Relaxed structures from a DFT study of WO2Br2 adsorbed on W(110)

They can include metastable forms and reference structures, such as a clean host or a free molecule. Learned potentials proposed many of the starting structures, and made any amorphous part.

A slab (Br2O2W65), relaxed in rev-vdW-DF2 with the first 32 atoms held:
69
Lattice="10.9878 0 0 -3.6626 10.3594 0 0 0 22.5" pbc="T T F"
W 0 0 6
W 2.747 0 6
W 5.494 0 6
W 8.241 0 6
W -0.916 2.59 6
W 1.831 2.59 6
W 4.578 2.59 6
W 7.325 2.59 6
W -1.831 5.18 6
W 0.916 5.18 6
W 3.663 5.18 6
W 6.41 5.18 6
W -2.747 7.769 6
W 0 7.769 6
W 2.747 7.769 6
W 5.494 7.769 6
W 0.916 1.295 8.243
W 3.663 1.295 8.243
W 6.41 1.295 8.243
W 9.156 1.295 8.243
W 0 3.885 8.243
W 2.747 3.885 8.243
W 5.494 3.885 8.243
W 8.241 3.885 8.243
W -0.916 6.475 8.243
W 1.831 6.475 8.243
W 4.578 6.475 8.243
W 7.325 6.475 8.243
W -1.831 9.064 8.243
W 0.916 9.064 8.243
W 3.663 9.064 8.243
W 6.41 9.064 8.243
W -0.001 0.004 10.489
W 8.25 0.039 10.473
W -0.909 2.601 10.491
W 1.835 2.587 10.483
W 4.6 2.58 10.492
W 7.33 2.601 10.485
W 0.907 5.17 10.491
W 3.659 5.179 10.489
W 6.397 5.192 10.491
W 9.152 5.183 10.494
W 2.713 7.747 10.473
W -0.009 7.761 10.485
W 5.502 7.764 10.472
W 8.225 7.777 10.491
W -0.899 10.342 10.492
W 1.842 10.352 10.502
W 3.686 9.048 12.541
W 0.923 1.301 12.639
W 3.638 1.312 12.624
W 2.744 3.876 12.639
W 5.482 3.909 12.648
W 8.234 3.89 12.643
W -0.923 6.479 12.643
W -1.858 9.067 12.648
W 9.17 1.306 12.677
W -0.012 3.893 12.652
W 1.825 6.458 12.677
W 4.599 6.453 12.707
W 7.309 6.486 12.663
W 6.437 9.052 12.707
W 6.386 1.361 12.827
W 0.846 9.065 12.827
O 6.413 1.164 14.836
O 1.041 9.105 14.836
W 2.793 9.68 14.8
Br 3.331 6.918 15.075
Br 5.576 10.093 15.075

A slab (Br2O2W65), relaxed in rev-vdW-DF2 with the first 32 atoms held:
69
Lattice="10.9878 0 0 -3.6626 10.3594 0 0 0 22.5" pbc="T T F"
W 0 0 6
W 2.747 0 6
W 5.494 0 6
W 8.241 0 6
W -0.916 2.59 6
W 1.831 2.59 6
W 4.578 2.59 6
W 7.325 2.59 6
W -1.831 5.18 6
W 0.916 5.18 6
W 3.663 5.18 6
W 6.41 5.18 6
W -2.747 7.769 6
W 0 7.769 6
W 2.747 7.769 6
W 5.494 7.769 6
W 0.916 1.295 8.243
W 3.663 1.295 8.243
W 6.41 1.295 8.243
W 9.156 1.295 8.243
W 0 3.885 8.243
W 2.747 3.885 8.243
W 5.494 3.885 8.243
W 8.241 3.885 8.243
W -0.916 6.475 8.243
W 1.831 6.475 8.243
W 4.578 6.475 8.243
W 7.325 6.475 8.243
W -1.831 9.064 8.243
W 0.916 9.064 8.243
W 3.663 9.064 8.243
W 6.41 9.064 8.243
W 1.863 2.647 10.427
W 5.486 0.004 10.474
W -0.907 2.59 10.507
W 4.587 2.598 10.489
W 7.343 2.591 10.508
W -1.815 5.163 10.528
W 0.914 5.192 10.497
W 3.678 5.188 10.501
W 6.421 5.177 10.493
W -0.026 7.778 10.498
W 2.737 7.766 10.5
W 5.497 7.751 10.496
W 8.232 7.768 10.51
W -0.915 10.349 10.468
W 4.567 10.333 10.469
W 7.297 10.322 10.469
W 1.024 1.31 12.502
W 3.701 1.294 12.645
W 1.818 6.476 12.639
W 3.612 9.048 12.619
W 6.371 1.278 12.65
W 9.053 1.251 12.71
W 2.765 3.878 12.665
W 5.528 3.885 12.666
W 8.209 3.902 12.728
W -0.919 6.5 12.671
W 4.59 6.478 12.651
W 7.332 6.478 12.667
W 0.893 9.081 12.655
W 6.406 9.077 12.74
W 0.019 3.903 12.794
W -1.804 9.084 12.792
O 9.489 2.889 14.074
O 5.95 10.343 14.356
W -0.053 1.437 14.621
Br 1.272 3.679 15.248
Br -2.16 9.903 15.484

A slab (Br2O2W65), relaxed in rev-vdW-DF2 with the first 32 atoms held:
69
Lattice="10.9878 0 0 -3.6626 10.3594 0 0 0 22.5" pbc="T T F"
W 0 0 6
W 2.747 0 6
W 5.494 0 6
W 8.241 0 6
W -0.916 2.59 6
W 1.831 2.59 6
W 4.578 2.59 6
W 7.325 2.59 6
W -1.831 5.18 6
W 0.916 5.18 6
W 3.663 5.18 6
W 6.41 5.18 6
W -2.747 7.769 6
W 0 7.769 6
W 2.747 7.769 6
W 5.494 7.769 6
W 0.916 1.295 8.243
W 3.663 1.295 8.243
W 6.41 1.295 8.243
W 9.156 1.295 8.243
W 0 3.885 8.243
W 2.747 3.885 8.243
W 5.494 3.885 8.243
W 8.241 3.885 8.243
W -0.916 6.475 8.243
W 1.831 6.475 8.243
W 4.578 6.475 8.243
W 7.325 6.475 8.243
W -1.831 9.064 8.243
W 0.916 9.064 8.243
W 3.663 9.064 8.243
W 6.41 9.064 8.243
W 2.738 0.003 10.501
W 8.244 0.005 10.497
W 10.979 0.017 10.494
W 1.843 2.577 10.501
W 4.575 2.567 10.486
W 7.325 2.602 10.506
W 10.05 2.601 10.523
W -1.817 5.192 10.461
W 0.92 5.176 10.482
W 3.667 5.181 10.479
W 6.428 5.181 10.48
W -2.746 7.78 10.488
W 0.003 7.77 10.496
W 2.76 7.759 10.491
W 5.492 7.775 10.474
W 1.808 10.338 10.456
W 6.393 1.253 12.605
W 2.724 3.881 12.625
W -0.896 6.478 12.64
W 7.355 6.511 12.602
W 0.914 9.047 12.629
W 3.661 8.982 12.635
W 6.394 9.081 12.643
W 0.911 1.297 12.667
W 0.003 3.893 12.656
W 5.468 3.924 12.667
W 1.824 6.455 12.654
W 4.566 6.473 12.703
W -1.834 9.073 12.654
W 9.153 1.227 12.77
W 3.676 1.295 12.779
W 8.291 3.983 12.833
O 7.713 1.216 14.287
W 6.529 2.769 14.72
O 8.072 3.832 14.793
Br 5.149 5.116 15.148
Br 4.41 1.378 15.466

A slab (Br2O2W65), relaxed in rev-vdW-DF2 with the first 32 atoms held:
69
Lattice="10.9878 0 0 -3.6626 10.3594 0 0 0 22.5" pbc="T T F"
W 0 0 6
W 2.747 0 6
W 5.494 0 6
W 8.241 0 6
W -0.916 2.59 6
W 1.831 2.59 6
W 4.578 2.59 6
W 7.325 2.59 6
W -1.831 5.18 6
W 0.916 5.18 6
W 3.663 5.18 6
W 6.41 5.18 6
W -2.747 7.769 6
W 0 7.769 6
W 2.747 7.769 6
W 5.494 7.769 6
W 0.916 1.295 8.243
W 3.663 1.295 8.243
W 6.41 1.295 8.243
W 9.156 1.295 8.243
W 0 3.885 8.243
W 2.747 3.885 8.243
W 5.494 3.885 8.243
W 8.241 3.885 8.243
W -0.916 6.475 8.243
W 1.831 6.475 8.243
W 4.578 6.475 8.243
W 7.325 6.475 8.243
W -1.831 9.064 8.243
W 0.916 9.064 8.243
W 3.663 9.064 8.243
W 6.41 9.064 8.243
W 8.219 0.015 10.496
W 10.981 0.001 10.488
W 1.836 2.587 10.485
W 4.59 2.591 10.492
W 7.305 2.611 10.505
W 10.067 2.59 10.485
W -1.818 5.18 10.487
W 0.934 5.172 10.489
W 3.685 5.161 10.506
W 6.42 5.201 10.462
W -0.001 7.764 10.494
W 2.744 7.767 10.487
W 5.486 7.782 10.482
W 8.23 7.766 10.486
W -0.938 10.325 10.454
W 1.825 10.351 10.493
W 0.861 1.314 12.632
W 3.614 1.273 12.61
W 8.274 3.904 12.637
W -0.902 6.463 12.643
W 1.833 6.461 12.646
W 4.581 6.521 12.639
W 7.346 6.507 12.62
W 9.143 1.3 12.659
W 0.003 3.881 12.65
W 0.963 9.012 12.67
W -1.854 9.081 12.666
W 3.663 9.067 12.655
W 6.41 9.086 12.657
W 6.419 1.26 12.837
W 2.737 3.839 12.762
W 5.541 3.988 12.789
O 6.116 1.295 14.836
W 4.676 2.463 14.76
O 5.627 4.065 14.772
Br -0.318 9.904 14.835
Br 2.481 3.572 15.501

A slab (Br2O2W65), relaxed in rev-vdW-DF2 with the first 32 atoms held:
69
Lattice="10.9878 0 0 -3.6626 10.3594 0 0 0 22.5" pbc="T T F"
W 0 0 6
W 2.747 0 6
W 5.494 0 6
W 8.241 0 6
W -0.916 2.59 6
W 1.831 2.59 6
W 4.578 2.59 6
W 7.325 2.59 6
W -1.831 5.18 6
W 0.916 5.18 6
W 3.663 5.18 6
W 6.41 5.18 6
W -2.747 7.769 6
W 0 7.769 6
W 2.747 7.769 6
W 5.494 7.769 6
W 0.916 1.295 8.243
W 3.663 1.295 8.243
W 6.41 1.295 8.243
W 9.156 1.295 8.243
W 0 3.885 8.243
W 2.747 3.885 8.243
W 5.494 3.885 8.243
W 8.241 3.885 8.243
W -0.916 6.475 8.243
W 1.831 6.475 8.243
W 4.578 6.475 8.243
W 7.325 6.475 8.243
W -1.831 9.064 8.243
W 0.916 9.064 8.243
W 3.663 9.064 8.243
W 6.41 9.064 8.243
W 0.007 -0.001 10.488
W 5.501 0.009 10.492
W 8.263 0.034 10.454
W -0.905 2.593 10.486
W 1.839 2.577 10.482
W 4.58 2.593 10.487
W 7.326 2.595 10.494
W 0.904 5.158 10.462
W 3.639 5.199 10.506
W 6.391 5.188 10.489
W 9.143 5.18 10.487
W 0.02 7.748 10.505
W -2.742 7.77 10.485
W 2.735 7.768 10.493
W 5.489 7.772 10.485
W -0.893 10.344 10.496
W 2.744 3.838 12.639
W -0.021 3.852 12.62
W 5.491 3.899 12.646
W 8.226 3.897 12.643
W -0.949 6.455 12.637
W 6.465 9.046 12.632
W 3.712 9.087 12.611
W 0.915 1.273 12.656
W 3.663 1.292 12.655
W 6.362 1.347 12.67
W 9.179 1.279 12.666
W 7.322 6.478 12.65
W -1.818 9.06 12.659
W 1.783 6.37 12.788
W 4.587 6.52 12.762
W 0.907 9.099 12.836
Br 7.643 0.457 14.835
O 1.695 6.294 14.772
W 2.648 7.895 14.76
O 1.21 9.064 14.835
Br 4.843 6.785 15.501
